Relaxed point defects in HgMgTe2 (I-42d)

Each is one defect in a periodic cell, named by the atoms that it adds and removes. Nearby atoms may have rearranged, and its site needn't be the most stable one. Unless it was free, the lattice is the bulk crystal's, which may come from another functional.

Mg in place of one Te atom (Hg12Mg13Te23, charge +1, atomic moments summing to 0.6 μB), relaxed in r2SCAN:
48
Lattice="3.2503 -9.7508 -6.547 3.2503 9.7508 -6.547 9.7508 -3.2503 6.547" pbc="T T T"
Mg 6.583 0.177 -10.053
Hg 6.303 -3.401 -9.978
Mg 10.204 -0.414 -9.496
Te 8 -1.534 -8.311
Te 4.736 -4.897 -8.181
Te 4.815 1.581 -8.235
Mg 6.727 -6.21 -6.867
Mg 6.418 0.067 -6.541
Hg 10.023 -3.49 -6.265
Hg 3.868 -8.937 -6.224
Te 4.922 4.884 -4.958
Te 8.047 -4.9 -4.854
Te 14.55 -4.754 -4.943
Te 4.926 -1.627 -4.927
Te 11.436 -1.531 -4.908
Te 8.054 1.656 -4.94
Hg 3.7 -6.847 -3.787
Hg 9.791 -6.619 -3.27
Hg 3.159 -0.181 -3.262
Hg 9.684 0.035 -3.281
Mg 6.45 3.225 -3.298
Mg 12.874 -3.278 -3.224
Mg 6.454 -3.227 -3.238
Te 4.79 -4.892 -1.782
Te 4.833 1.624 -1.685
Te 11.367 1.703 -1.689
Te 8.111 4.876 -1.738
Te 11.41 -11.307 -1.58
Te 8.077 -8.106 -1.592
Te 11.279 -4.85 -1.627
Te 8.105 -1.652 -1.649
Te 1.504 -1.567 -1.514
Mg 3.204 -3.263 -0.154
Mg 9.763 3.33 -0.101
Mg 9.807 -9.65 -0.037
Hg 6.374 -6.314 0.024
Mg 9.696 -3.24 -0.003
Hg 6.548 0.083 -0.012
Hg 12.866 -6.435 0.097
Hg 12.839 0.079 0.087
Te 4.869 -1.676 1.502
Te 11.319 -1.681 1.647
Te 8.239 1.678 1.576
Te 11.404 -8.195 1.708
Te 8.201 -4.91 1.654
Hg 6.631 -3.164 3.24
Mg 9.697 -0.047 3.238
Mg 9.853 -6.49 3.299

Mg in place of one Te atom (Hg12Mg13Te23, charge -1, atomic moments summing to 0.4 μB), relaxed in r2SCAN:
48
Lattice="3.2503 -9.7508 -6.547 3.2503 9.7508 -6.547 9.7508 -3.2503 6.547" pbc="T T T"
Mg 6.623 0.463 -10.199
Hg 6.314 -3.309 -9.895
Te 8.024 -1.522 -8.276
Te 4.863 1.609 -8.297
Te 4.757 -4.927 -8.195
Mg 6.248 -6.666 -6.579
Mg 6.376 0.05 -6.571
Hg 4.21 -8.758 -6.473
Hg 9.655 -3.303 -6.42
Te 4.893 -1.686 -4.979
Te 8.023 1.653 -4.955
Te 7.875 -4.992 -4.945
Te 14.599 -4.693 -4.943
Te 11.394 -1.612 -4.892
Te 4.893 4.907 -4.94
Hg 5.415 -7.218 -3.73
Hg 9.657 -6.534 -3.298
Hg 3.221 -0.19 -3.254
Hg 9.692 0.029 -3.308
Mg 6.44 3.244 -3.291
Mg 6.4 -3.28 -3.231
Mg 12.886 -3.297 -3.186
Mg 6.637 -9.749 -3.136
Te 4.726 -4.891 -1.725
Te 8.076 -1.666 -1.66
Te 4.782 1.671 -1.67
Te 11.331 1.745 -1.691
Te 8.042 4.881 -1.681
Te 11.384 -11.321 -1.597
Te 11.262 -4.881 -1.602
Te 1.48 -1.641 -1.616
Te 8.159 -8.139 -1.479
Mg 3.181 -3.214 -0.118
Mg 9.746 3.386 -0.056
Hg 6.418 -6.281 0.005
Mg 9.683 -3.239 0.011
Hg 6.479 0.065 -0.035
Hg 12.852 0.096 0.036
Mg 9.857 -9.721 0.086
Hg 12.762 -6.626 0.118
Te 11.318 -1.656 1.64
Te 4.76 -1.572 1.581
Te 8.172 1.71 1.573
Te 8.165 -4.854 1.707
Te 11.515 -8.384 1.849
Mg 9.872 -6.581 3.178
Mg 9.65 -0.016 3.231
Hg 6.49 -3.128 3.325

Hg in place of one Te atom (Hg13Mg12Te23, charge +2), relaxed in r2SCAN:
48
Lattice="3.2503 -9.7508 -6.547 3.2503 9.7508 -6.547 9.7508 -3.2503 6.547" pbc="T T T"
Hg 6.542 -3.318 -9.835
Mg 9.903 -0.231 -9.586
Hg 6.13 3.59 -9.423
Te 4.815 -4.906 -8.188
Te 8.084 -1.662 -8.12
Te 4.805 1.533 -8.133
Mg 6.839 -6.152 -6.883
Hg 3.295 -3.128 -6.519
Mg 6.513 0 -6.536
Mg 12.957 -0.021 -6.533
Mg 6.491 6.482 -6.52
Hg 9.793 -3.294 -6.45
Hg 9.764 3.198 -6.433
Te 14.554 -4.928 -4.862
Te 4.927 -1.58 -4.875
Te 11.398 -1.604 -4.88
Te 8.078 1.588 -4.888
Te 4.936 4.838 -4.912
Te 8.085 -4.905 -4.822
Hg 4.384 -8.619 -4.413
Mg 6.473 -3.234 -3.281
Mg 12.953 -3.245 -3.288
Hg 3.221 0.076 -3.321
Mg 6.518 3.217 -3.279
Hg 9.666 6.476 -3.314
Hg 9.827 -6.558 -3.249
Hg 9.729 -0.004 -3.208
Te 11.323 -11.306 -1.671
Te 1.675 -1.699 -1.683
Te 11.384 1.698 -1.661
Te 8.12 -8.151 -1.625
Te 4.927 -4.834 -1.583
Te 11.37 -4.837 -1.637
Te 8.104 -1.693 -1.633
Te 4.908 1.613 -1.635
Te 8.095 4.828 -1.63
Hg 12.623 6.124 -0.382
Mg 9.724 -3.277 -0.024
Hg 6.592 -0.003 0.034
Hg 12.916 0.058 0.045
Mg 9.732 3.237 -0.031
Te 11.353 -8.124 1.566
Te 4.802 -1.592 1.594
Te 11.292 -1.639 1.603
Te 8.206 1.617 1.644
Te 8.16 -4.859 1.655
Mg 9.755 -6.516 3.222
Mg 9.766 -0.033 3.26

Hg in place of one Te atom (Hg13Mg12Te23, charge -2), relaxed in r2SCAN:
48
Lattice="3.2503 -9.7508 -6.547 3.2503 9.7508 -6.547 9.7508 -3.2503 6.547" pbc="T T T"
Hg 7.225 0.735 -10.446
Hg 6.336 -3.122 -9.931
Mg 9.702 -0.194 -9.598
Te 4.748 -4.826 -8.293
Te 4.954 1.565 -8.247
Te 8.09 -1.78 -8.013
Hg 4.47 -8.576 -6.925
Mg 6.27 -6.473 -6.609
Mg 12.951 0.009 -6.585
Mg 6.386 6.489 -6.563
Mg 6.404 -0.062 -6.537
Hg 3.294 3.089 -6.543
Hg 9.624 3.336 -6.487
Hg 9.837 -3.38 -6.374
Te 14.627 -4.661 -5.032
Te 8.023 -4.958 -4.903
Te 4.878 -1.753 -4.909
Te 8.011 1.569 -4.879
Te 4.846 4.863 -4.867
Te 11.424 -1.618 -4.837
Hg 4.591 -6.074 -4.452
Hg 9.709 -6.559 -3.262
Mg 6.446 3.232 -3.265
Mg 13.005 3.162 -3.3
Mg 6.433 -3.344 -3.185
Mg 13.022 -3.305 -3.204
Hg 3.208 -0.24 -3.188
Hg 9.729 0.006 -3.205
Hg 9.672 6.588 -3.24
Te 11.312 -11.38 -1.58
Te 8 -8.165 -1.613
Te 4.756 -4.842 -1.566
Te 11.277 -4.826 -1.618
Te 1.463 -1.733 -1.583
Te 8.063 -1.692 -1.601
Te 11.38 1.633 -1.569
Te 4.786 1.681 -1.639
Te 8.116 4.768 -1.634
Hg 6.442 0.059 -0.005
Hg 12.767 -6.619 0.053
Mg 9.682 -3.26 0.066
Mg 9.817 3.302 0.054
Te 4.704 -1.579 1.621
Te 8.171 1.632 1.626
Te 11.29 -8.316 1.723
Te 8.112 -4.891 1.707
Te 11.313 -1.696 1.711
Mg 9.646 -0.073 3.309

Hg in place of one Te atom (Hg13Mg12Te23, charge +1, atomic moments summing to 0.5 μB), relaxed in r2SCAN:
48
Lattice="3.2503 -9.7508 -6.547 3.2503 9.7508 -6.547 9.7508 -3.2503 6.547" pbc="T T T"
Hg 6.399 -3.282 -9.886
Mg 9.848 -0.109 -9.577
Hg 6.34 3.465 -9.454
Te 4.789 -4.938 -8.184
Te 8.062 -1.661 -8.173
Te 4.795 1.527 -8.149
Mg 6.848 -6.161 -6.902
Mg 6.501 -0.012 -6.567
Hg 9.762 -3.282 -6.507
Hg 3.254 -3.204 -6.486
Mg 12.998 -0.059 -6.542
Hg 9.776 3.219 -6.453
Mg 6.447 6.501 -6.529
Te 14.528 -4.891 -4.939
Te 4.931 -1.605 -4.905
Te 11.395 -1.633 -4.898
Te 8.067 1.584 -4.919
Te 4.896 4.853 -4.906
Te 8.088 -4.913 -4.828
Hg 4.496 -8.41 -4.441
Hg 9.85 -6.562 -3.25
Mg 12.958 -3.3 -3.299
Mg 6.483 -3.229 -3.286
Hg 3.172 -0.039 -3.301
Mg 6.486 3.204 -3.307
Mg 12.988 3.184 -3.323
Hg 9.658 6.514 -3.295
Hg 9.72 -0.024 -3.245
Te 11.312 -11.353 -1.675
Te 1.623 -1.765 -1.703
Te 4.88 1.592 -1.671
Te 11.358 1.655 -1.657
Te 8.072 4.807 -1.66
Te 8.163 -8.143 -1.583
Te 11.366 -4.84 -1.604
Te 8.096 -1.689 -1.622
Te 4.951 -4.777 -1.535
Hg 0.058 0.004 -0.082
Mg 9.712 -3.274 0.001
Hg 6.517 -0.021 0.047
Hg 12.929 0.015 0.038
Mg 9.734 3.249 -0.048
Te 11.376 -8.201 1.625
Te 11.288 -1.65 1.632
Te 4.735 -1.57 1.625
Te 8.194 1.611 1.611
Te 8.157 -4.865 1.679
Mg 9.703 -0.054 3.264

Hg in place of one Te atom (Hg13Mg12Te23, charge -1, atomic moments summing to 0.6 μB), relaxed in r2SCAN:
48
Lattice="3.2503 -9.7508 -6.547 3.2503 9.7508 -6.547 9.7508 -3.2503 6.547" pbc="T T T"
Hg 7.223 0.635 -10.268
Hg 6.344 -3.158 -9.945
Mg 9.765 -0.287 -9.575
Te 4.754 -4.839 -8.282
Te 4.934 1.606 -8.264
Te 8.07 -1.804 -8
Hg 4.333 -8.549 -6.759
Mg 6.283 -6.484 -6.639
Mg 6.402 -0.017 -6.564
Hg 3.268 3.136 -6.551
Mg 6.428 6.456 -6.602
Mg 12.973 -0.027 -6.525
Hg 9.648 3.29 -6.512
Hg 9.764 -3.42 -6.368
Te 14.656 -4.662 -5.031
Te 7.935 -5.013 -4.87
Te 4.877 -1.712 -4.941
Te 8.007 1.592 -4.889
Te 4.871 4.869 -4.895
Te 11.393 -1.66 -4.843
Hg 4.349 -6.222 -4.434
Hg 3.224 -0.171 -3.26
Mg 6.447 3.249 -3.255
Hg 9.683 -6.587 -3.248
Mg 6.453 -3.269 -3.218
Mg 13.029 -3.303 -3.217
Hg 9.738 0.024 -3.242
Mg 13.039 3.241 -3.215
Hg 9.733 6.517 -3.218
Te 4.8 -4.901 -1.698
Te 11.259 -4.818 -1.657
Te 11.356 -11.359 -1.569
Te 8.034 -8.221 -1.59
Te 8.073 -1.655 -1.612
Te 4.777 1.681 -1.64
Te 11.38 1.663 -1.59
Te 8.111 4.781 -1.605
Te 1.537 -1.606 -1.525
Hg 12.788 -6.546 0
Mg 9.687 -3.244 0.04
Hg 6.435 0.058 0.004
Mg 9.822 3.31 0.061
Te 4.763 -1.648 1.617
Te 8.155 1.65 1.617
Te 11.325 -8.239 1.719
Te 8.144 -4.913 1.679
Te 11.302 -1.668 1.684
Mg 9.64 -0.041 3.277
